Relaxed structures from a DFT study of the ligand transfer F* + AlCl3 → Cl* + AlFCl2, which hands Cl to a top Zn atom (originally bonded to 4 F and 1 O) on fluorinated wurtzite ZnO(10-10), with 11.9 F per nm²

They can include metastable forms and reference structures, such as a clean host or a free molecule. Learned potentials proposed many of the starting structures, and made any amorphous part.

A slab (AlCl3F32O48Zn64), relaxed in r2SCAN+rVV10 with the first 72 atoms held:
148
Lattice="12.232 0 0 -5.4269 10.9622 0 0 0 30" pbc="T T F"
F 7.604 2.604 6
F 3.189 5.344 6
F -1.225 8.085 6
F 6.592 10.825 6
F 5.708 0.108 6.566
F 1.293 2.848 6.566
F 9.11 5.589 6.566
F 4.696 8.329 6.566
Zn 0.763 1.065 7.164
Zn 8.58 3.806 7.164
Zn 4.166 6.546 7.164
Zn -0.249 9.287 7.164
Zn 6.806 1.475 7.353
Zn 2.391 4.216 7.353
Zn -2.023 6.957 7.353
Zn 5.794 9.697 7.353
O 2.419 0.333 7.753
O 10.237 3.073 7.753
O 5.822 5.814 7.753
O 1.407 8.554 7.753
F 8.484 0.379 7.923
F 4.069 3.119 7.923
F -0.345 5.86 7.923
F 7.472 8.6 7.923
O 11.643 0.29 8.563
Zn 10.093 1.431 8.645
O 7.228 3.031 8.563
Zn 5.678 4.171 8.645
O 2.813 5.771 8.563
Zn 1.264 6.912 8.645
O -1.601 8.512 8.563
Zn -3.151 9.652 8.645
Zn 3.641 1.34 8.679
Zn -0.774 4.081 8.679
Zn 7.043 6.822 8.679
Zn 2.629 9.562 8.679
F 5.519 0.695 8.988
F 1.105 3.436 8.988
F 8.922 6.176 8.988
F 4.507 8.917 8.988
Zn 12.2 0.006 10.413
Zn 7.785 2.747 10.413
Zn 3.371 5.487 10.413
Zn -1.044 8.228 10.413
O 9.46 1.704 10.505
O 5.045 4.444 10.505
O 0.63 7.185 10.505
O -3.784 9.925 10.505
O 3.331 1.725 10.573
O -1.083 4.466 10.573
O 6.734 7.206 10.573
O 2.319 9.947 10.573
Zn 6.114 0.017 10.766
Zn 1.699 2.757 10.766
Zn -2.716 5.498 10.766
Zn 5.102 8.238 10.766
Zn 9.171 0.023 11.44
Zn 10.832 2.724 11.447
Zn 4.756 2.763 11.44
Zn 0.342 5.504 11.44
Zn 6.417 5.465 11.447
Zn -4.073 8.244 11.44
Zn 2.002 8.205 11.447
Zn -2.412 10.946 11.447
O 0.27 1.677 11.48
O 6.446 1.766 11.519
O 8.087 4.417 11.48
O 2.031 4.507 11.519
O -2.384 7.247 11.519
O 3.673 7.158 11.48
O -0.742 9.898 11.48
O 5.433 9.988 11.519
O 2.432 0.244 13.303
O 8.653 0.393 13.304
Zn 0.807 1.344 13.347
O 10.354 3.049 13.347
O 4.243 3.099 13.346
Zn 8.654 4.051 13.305
O 5.863 5.742 13.334
O -0.145 5.894 13.326
O 7.657 8.609 13.331
Zn -0.191 9.534 13.333
Zn 6.968 1.413 13.39
Zn 2.582 4.169 13.383
Zn 4.198 6.808 13.351
Zn -1.817 6.944 13.392
O 1.487 8.513 13.354
Zn 5.963 9.594 13.355
Zn 3.899 1.32 13.975
Zn 7.314 6.828 14.007
Zn -0.441 4.136 14.068
O 8.968 5.816 14.101
Zn 2.894 9.613 14.092
O 5.546 0.313 14.203
O 4.529 8.565 14.223
O 11.632 0.342 14.262
O 1.179 3.058 14.269
O 7.317 3.088 14.307
O 2.844 5.832 14.337
Zn 9.963 1.396 14.389
O -1.56 8.628 14.37
Zn 5.609 4.078 14.467
Zn 1.172 6.872 14.494
Zn -3.268 9.602 14.478
F 3.107 1.258 15.773
F -1.113 4.788 15.832
F 6.668 7.382 15.786
F 2.284 10.406 15.827
Zn 9.217 5.387 15.976
Zn 5.791 0.052 16.121
Zn 4.842 8.113 16.112
Zn 6.718 10.913 16.055
Zn 1.595 2.772 16.167
Zn 7.965 2.83 16.179
Zn 3.49 5.528 16.209
O 9.537 1.688 16.289
O 5.026 4.395 16.297
O 0.551 7.231 16.318
Zn -0.99 8.37 16.253
O -3.897 9.859 16.389
F 6.227 1.903 16.524
F -2.653 7.242 16.45
F 1.712 4.652 16.636
F 5.202 9.923 16.848
O 8.019 4.502 17.036
O 0.455 1.502 17.068
O 3.58 7.19 17.062
O -0.73 9.994 17.245
Zn 9.011 0.106 17.462
Zn 2.192 0.508 17.462
Zn 0.124 5.612 17.451
Zn -4.049 8.288 17.543
Zn 6.401 5.371 17.561
Zn 10.974 2.299 17.653
F 2.909 2.559 17.794
Zn 4.821 2.992 17.819
Zn 1.954 7.886 17.77
F -0.745 4.057 18.213
F 6.814 7.154 18.232
F 2.516 9.696 18.226
F 10.039 1.069 18.796
F 1.077 6.535 18.83
F 5.431 4.446 18.928
Al -0.926 10.181 18.998
F 2.971 0.081 19.152
Cl 5.575 1.285 19.222
Cl -2.455 8.221 19.153
Cl 0.332 9.21 20.385

A slab (AlCl3F32O48Zn64), relaxed in r2SCAN+rVV10 with the first 72 atoms held:
148
Lattice="12.232 0 0 -5.4269 10.9622 0 0 0 30" pbc="T T F"
F 7.604 2.604 6
F 3.189 5.344 6
F -1.225 8.085 6
F 6.592 10.825 6
F 5.708 0.108 6.566
F 1.293 2.848 6.566
F 9.11 5.589 6.566
F 4.696 8.329 6.566
Zn 0.763 1.065 7.164
Zn 8.58 3.806 7.164
Zn 4.166 6.546 7.164
Zn -0.249 9.287 7.164
Zn 6.806 1.475 7.353
Zn 2.391 4.216 7.353
Zn -2.023 6.957 7.353
Zn 5.794 9.697 7.353
O 2.419 0.333 7.753
O 10.237 3.073 7.753
O 5.822 5.814 7.753
O 1.407 8.554 7.753
F 8.484 0.379 7.923
F 4.069 3.119 7.923
F -0.345 5.86 7.923
F 7.472 8.6 7.923
O 11.643 0.29 8.563
Zn 10.093 1.431 8.645
O 7.228 3.031 8.563
Zn 5.678 4.171 8.645
O 2.813 5.771 8.563
Zn 1.264 6.912 8.645
O -1.601 8.512 8.563
Zn -3.151 9.652 8.645
Zn 3.641 1.34 8.679
Zn -0.774 4.081 8.679
Zn 7.043 6.822 8.679
Zn 2.629 9.562 8.679
F 5.519 0.695 8.988
F 1.105 3.436 8.988
F 8.922 6.176 8.988
F 4.507 8.917 8.988
Zn 12.2 0.006 10.413
Zn 7.785 2.747 10.413
Zn 3.371 5.487 10.413
Zn -1.044 8.228 10.413
O 9.46 1.704 10.505
O 5.045 4.444 10.505
O 0.63 7.185 10.505
O -3.784 9.925 10.505
O 3.331 1.725 10.573
O -1.083 4.466 10.573
O 6.734 7.206 10.573
O 2.319 9.947 10.573
Zn 6.114 0.017 10.766
Zn 1.699 2.757 10.766
Zn -2.716 5.498 10.766
Zn 5.102 8.238 10.766
Zn 9.171 0.023 11.44
Zn 10.832 2.724 11.447
Zn 4.756 2.763 11.44
Zn 0.342 5.504 11.44
Zn 6.417 5.465 11.447
Zn -4.073 8.244 11.44
Zn 2.002 8.205 11.447
Zn -2.412 10.946 11.447
O 0.27 1.677 11.48
O 6.446 1.766 11.519
O 8.087 4.417 11.48
O 2.031 4.507 11.519
O -2.384 7.247 11.519
O 3.673 7.158 11.48
O -0.742 9.898 11.48
O 5.433 9.988 11.519
O 2.468 0.295 13.33
O 8.632 0.368 13.29
Zn 0.795 1.334 13.337
O 4.231 3.165 13.305
O 5.886 5.768 13.334
O -0.147 5.853 13.33
Zn 4.207 6.797 13.341
O 1.468 8.524 13.313
O 7.618 8.558 13.297
Zn -0.183 9.593 13.344
Zn 6.991 1.446 13.385
O 10.311 3.029 13.361
Zn 8.619 4.08 13.368
Zn 2.545 4.17 13.395
Zn -1.829 6.881 13.375
Zn 5.972 9.619 13.374
Zn 3.896 1.402 14.015
Zn -0.506 4.115 14.098
Zn 7.366 6.794 14.068
Zn 2.896 9.603 14.059
O 5.54 0.386 14.196
O 4.531 8.561 14.206
O 11.663 0.356 14.327
O 1.126 3.052 14.28
O 9.024 5.798 14.266
O 2.806 5.855 14.336
O -1.523 8.561 14.295
Zn -3.231 9.539 14.333
Zn 9.956 1.351 14.409
O 7.274 3.092 14.358
Zn 5.594 4.11 14.444
Zn 1.139 6.911 14.412
F 3.42 2.03 15.831
F 1.968 9.925 15.805
F -0.939 4.877 15.912
F 6.646 7.227 15.851
Zn 5.724 0.141 16.125
Zn 1.52 2.652 16.134
Zn 4.902 8.097 16.07
O -3.854 9.713 16.127
Zn -5.323 10.938 16.094
O 9.227 1.396 16.169
Zn 7.982 2.8 16.245
Zn 9.379 5.48 16.222
Zn 3.468 5.57 16.181
Zn -1.06 8.506 16.211
O 5.026 4.474 16.276
O 0.595 7.402 16.304
F 1.782 4.513 16.728
F -2.586 7.343 16.804
F 5.383 9.849 16.816
F 6.27 1.832 16.933
O 8.051 4.49 17.013
O 3.562 7.248 17.029
O -1.014 10.177 17.042
Zn 2.068 8.38 17.19
O 0.991 1.244 17.253
Zn 0.275 5.808 17.328
Zn 2.745 0.05 17.546
Zn 8.025 8.415 17.523
Zn 9.343 0.181 17.58
Zn 4.683 2.992 17.563
Zn 6.456 5.306 17.62
F -0.803 3.322 18.251
F 6.969 7.064 18.321
F 2.654 9.875 18.264
F 3.539 1.736 18.364
F -1.444 5.65 18.38
F -3.685 9.817 18.772
F 10.656 0.572 18.908
Zn 0.072 1.546 18.892
F 5.491 4.181 18.856
Cl 1.094 5.652 19.488
Al -0.858 4.447 19.591
Cl 0.39 2.676 20.748
Cl 9.886 4.658 21.039

A slab (AlCl3F32O48Zn64), relaxed in r2SCAN+rVV10 with the first 72 atoms held:
148
Lattice="12.232 0 0 -5.4269 10.9622 0 0 0 30" pbc="T T F"
F 7.604 2.604 6
F 3.189 5.344 6
F -1.225 8.085 6
F 6.592 10.825 6
F 5.708 0.108 6.566
F 1.293 2.848 6.566
F 9.11 5.589 6.566
F 4.696 8.329 6.566
Zn 0.763 1.065 7.164
Zn 8.58 3.806 7.164
Zn 4.166 6.546 7.164
Zn -0.249 9.287 7.164
Zn 6.806 1.475 7.353
Zn 2.391 4.216 7.353
Zn -2.023 6.957 7.353
Zn 5.794 9.697 7.353
O 2.419 0.333 7.753
O 10.237 3.073 7.753
O 5.822 5.814 7.753
O 1.407 8.554 7.753
F 8.484 0.379 7.923
F 4.069 3.119 7.923
F -0.345 5.86 7.923
F 7.472 8.6 7.923
O 11.643 0.29 8.563
Zn 10.093 1.431 8.645
O 7.228 3.031 8.563
Zn 5.678 4.171 8.645
O 2.813 5.771 8.563
Zn 1.264 6.912 8.645
O -1.601 8.512 8.563
Zn -3.151 9.652 8.645
Zn 3.641 1.34 8.679
Zn -0.774 4.081 8.679
Zn 7.043 6.822 8.679
Zn 2.629 9.562 8.679
F 5.519 0.695 8.988
F 1.105 3.436 8.988
F 8.922 6.176 8.988
F 4.507 8.917 8.988
Zn 12.2 0.006 10.413
Zn 7.785 2.747 10.413
Zn 3.371 5.487 10.413
Zn -1.044 8.228 10.413
O 9.46 1.704 10.505
O 5.045 4.444 10.505
O 0.63 7.185 10.505
O -3.784 9.925 10.505
O 3.331 1.725 10.573
O -1.083 4.466 10.573
O 6.734 7.206 10.573
O 2.319 9.947 10.573
Zn 6.114 0.017 10.766
Zn 1.699 2.757 10.766
Zn -2.716 5.498 10.766
Zn 5.102 8.238 10.766
Zn 9.171 0.023 11.44
Zn 10.832 2.724 11.447
Zn 4.756 2.763 11.44
Zn 0.342 5.504 11.44
Zn 6.417 5.465 11.447
Zn -4.073 8.244 11.44
Zn 2.002 8.205 11.447
Zn -2.412 10.946 11.447
O 0.27 1.677 11.48
O 6.446 1.766 11.519
O 8.087 4.417 11.48
O 2.031 4.507 11.519
O -2.384 7.247 11.519
O 3.673 7.158 11.48
O -0.742 9.898 11.48
O 5.433 9.988 11.519
O 8.685 0.399 13.32
Zn 0.806 1.29 13.332
O 10.298 3.017 13.328
O 4.249 3.139 13.297
Zn 8.613 4.036 13.324
O 5.893 5.797 13.341
O -0.165 5.896 13.299
O 1.472 8.511 13.347
O 7.663 8.612 13.33
Zn -0.234 9.511 13.339
O 2.484 0.269 13.362
Zn 6.983 1.38 13.361
Zn 2.583 4.172 13.371
Zn 4.217 6.849 13.354
Zn -1.861 6.897 13.392
Zn 5.99 9.647 13.389
Zn 3.901 1.391 14.045
Zn -0.485 4.119 13.961
O 1.134 3.062 14.147
Zn 7.338 6.856 14.075
Zn 2.888 9.611 14.059
O 5.523 0.325 14.153
O 8.952 5.767 14.209
O 4.543 8.602 14.233
O 7.233 3.073 14.293
O 2.875 5.832 14.322
O 11.717 0.338 14.408
Zn 10.033 1.377 14.449
Zn 5.566 4.127 14.402
O -1.585 8.559 14.354
Zn 1.176 6.839 14.452
Zn -3.26 9.593 14.512
F 3.317 2.177 15.785
F -0.971 4.658 15.779
F 6.691 7.519 15.849
F 2.23 10.312 15.82
Zn 1.42 2.774 16.022
Zn 9.382 5.254 16.046
Zn 0.289 10.875 16.041
Zn 7.777 2.608 16.097
Zn 4.835 8.268 16.144
Zn 3.544 5.572 16.177
Zn -0.958 8.242 16.232
Zn 0.057 0.063 16.279
O 9.48 1.674 16.276
O 5.098 4.427 16.28
O 0.601 7.125 16.285
O -3.852 9.834 16.38
F 6.074 1.752 16.635
F -2.556 7.076 16.637
F 1.814 4.583 16.676
O 3.629 7.219 17.045
F 5.212 10.05 16.955
O 8.243 4.209 17.113
O -0.816 9.894 17.093
O 0.428 1.719 17.188
Zn 8.849 0.169 17.423
Zn 8.086 8.144 17.411
Zn 4.56 2.841 17.465
Zn 6.511 5.004 17.642
Zn 0.184 5.569 17.553
Zn 1.957 7.907 17.647
Zn -2.448 10.478 17.903
Zn 9.619 3.009 18.015
F 3.518 1.43 18.194
F -1.36 4.587 18.187
F 7.048 6.744 18.232
F 2.57 9.643 18.266
F 8.131 1.69 18.438
F -2.842 8.701 18.691
F 5.532 3.831 18.809
F 0.996 6.743 18.85
Al 0.571 1.891 18.913
Cl 1.521 3.688 19.499
Cl 1.348 0.06 19.726
Cl 10.745 1.848 19.7

A slab (ClF31O48Zn64), relaxed in r2SCAN+rVV10 with the first 72 atoms held:
144
Lattice="12.232 0 0 -5.4269 10.9622 0 0 0 30" pbc="T T F"
F 7.604 2.604 6
F 3.189 5.344 6
F -1.225 8.085 6
F 6.592 10.825 6
F 5.708 0.108 6.566
F 1.293 2.848 6.566
F 9.11 5.589 6.566
F 4.696 8.329 6.566
Zn 0.763 1.065 7.164
Zn 8.58 3.806 7.164
Zn 4.166 6.546 7.164
Zn -0.249 9.287 7.164
Zn 6.806 1.475 7.353
Zn 2.391 4.216 7.353
Zn -2.023 6.957 7.353
Zn 5.794 9.697 7.353
O 2.419 0.333 7.753
O 10.237 3.073 7.753
O 5.822 5.814 7.753
O 1.407 8.554 7.753
F 8.484 0.379 7.923
F 4.069 3.119 7.923
F -0.345 5.86 7.923
F 7.472 8.6 7.923
O 11.643 0.29 8.563
Zn 10.093 1.431 8.645
O 7.228 3.031 8.563
Zn 5.678 4.171 8.645
O 2.813 5.771 8.563
Zn 1.264 6.912 8.645
O -1.601 8.512 8.563
Zn -3.151 9.652 8.645
Zn 3.641 1.34 8.679
Zn -0.774 4.081 8.679
Zn 7.043 6.822 8.679
Zn 2.629 9.562 8.679
F 5.519 0.695 8.988
F 1.105 3.436 8.988
F 8.922 6.176 8.988
F 4.507 8.917 8.988
Zn 12.2 0.006 10.413
Zn 7.785 2.747 10.413
Zn 3.371 5.487 10.413
Zn -1.044 8.228 10.413
O 9.46 1.704 10.505
O 5.045 4.444 10.505
O 0.63 7.185 10.505
O -3.784 9.925 10.505
O 3.331 1.725 10.573
O -1.083 4.466 10.573
O 6.734 7.206 10.573
O 2.319 9.947 10.573
Zn 6.114 0.017 10.766
Zn 1.699 2.757 10.766
Zn -2.716 5.498 10.766
Zn 5.102 8.238 10.766
Zn 9.171 0.023 11.44
Zn 10.832 2.724 11.447
Zn 4.756 2.763 11.44
Zn 0.342 5.504 11.44
Zn 6.417 5.465 11.447
Zn -4.073 8.244 11.44
Zn 2.002 8.205 11.447
Zn -2.412 10.946 11.447
O 0.27 1.677 11.48
O 6.446 1.766 11.519
O 8.087 4.417 11.48
O 2.031 4.507 11.519
O -2.384 7.247 11.519
O 3.673 7.158 11.48
O -0.742 9.898 11.48
O 5.433 9.988 11.519
O 2.483 0.292 13.343
O 8.665 0.39 13.308
Zn 0.799 1.325 13.347
O 10.298 3.037 13.344
O 4.251 3.13 13.307
Zn 8.612 4.069 13.348
O 5.883 5.775 13.342
O -0.162 5.872 13.307
Zn 4.198 6.806 13.347
O 1.469 8.515 13.34
O 7.656 8.61 13.309
Zn -0.215 9.547 13.348
Zn 6.987 1.41 13.375
Zn 2.573 4.151 13.375
Zn -1.842 6.89 13.376
Zn 5.977 9.629 13.375
Zn 3.916 1.378 14.048
Zn -0.499 4.12 14.045
Zn 2.903 9.598 14.046
Zn 7.317 6.858 14.051
O 5.552 0.34 14.209
O 1.136 3.081 14.208
O 8.954 5.822 14.212
O 4.54 8.56 14.207
O 11.677 0.333 14.333
O 7.258 3.076 14.336
O 2.845 5.815 14.336
O -1.559 8.55 14.344
Zn 10.001 1.367 14.42
Zn 5.58 4.111 14.426
Zn 1.168 6.852 14.427
Zn -3.237 9.584 14.422
F 3.325 2.061 15.825
F -1.085 4.82 15.822
F 6.716 7.522 15.831
F 2.302 10.254 15.826
Zn 1.442 2.707 16.102
Zn 9.253 5.447 16.109
Zn 4.836 8.182 16.102
Zn 0.426 10.926 16.105
Zn 0.088 0.049 16.185
Zn 7.896 2.799 16.189
Zn 3.466 5.545 16.195
Zn -0.925 8.275 16.205
O 9.438 1.648 16.269
O 5.014 4.403 16.271
O 0.625 7.129 16.282
O -3.799 9.864 16.268
F 6.277 1.741 16.876
F 1.841 4.487 16.884
F -2.547 7.217 16.888
F 5.275 9.953 16.87
O 0.24 1.701 17.055
O 8.034 4.454 17.054
O 3.61 7.204 17.058
O -0.79 9.937 17.059
Zn 9.037 0.093 17.461
Zn 4.608 2.834 17.469
Zn 0.156 5.568 17.468
Zn 8.01 8.313 17.474
Zn 10.809 2.4 17.659
Zn 6.379 5.173 17.657
Zn 1.972 7.936 17.683
Zn -2.446 10.65 17.665
F -0.959 4.185 18.236
F 3.504 1.475 18.254
F 6.909 6.952 18.261
F 2.505 9.727 18.262
F 9.89 1.168 18.827
F 5.422 3.954 18.821
F -3.423 9.447 18.825
Cl 0.813 6.805 19.286
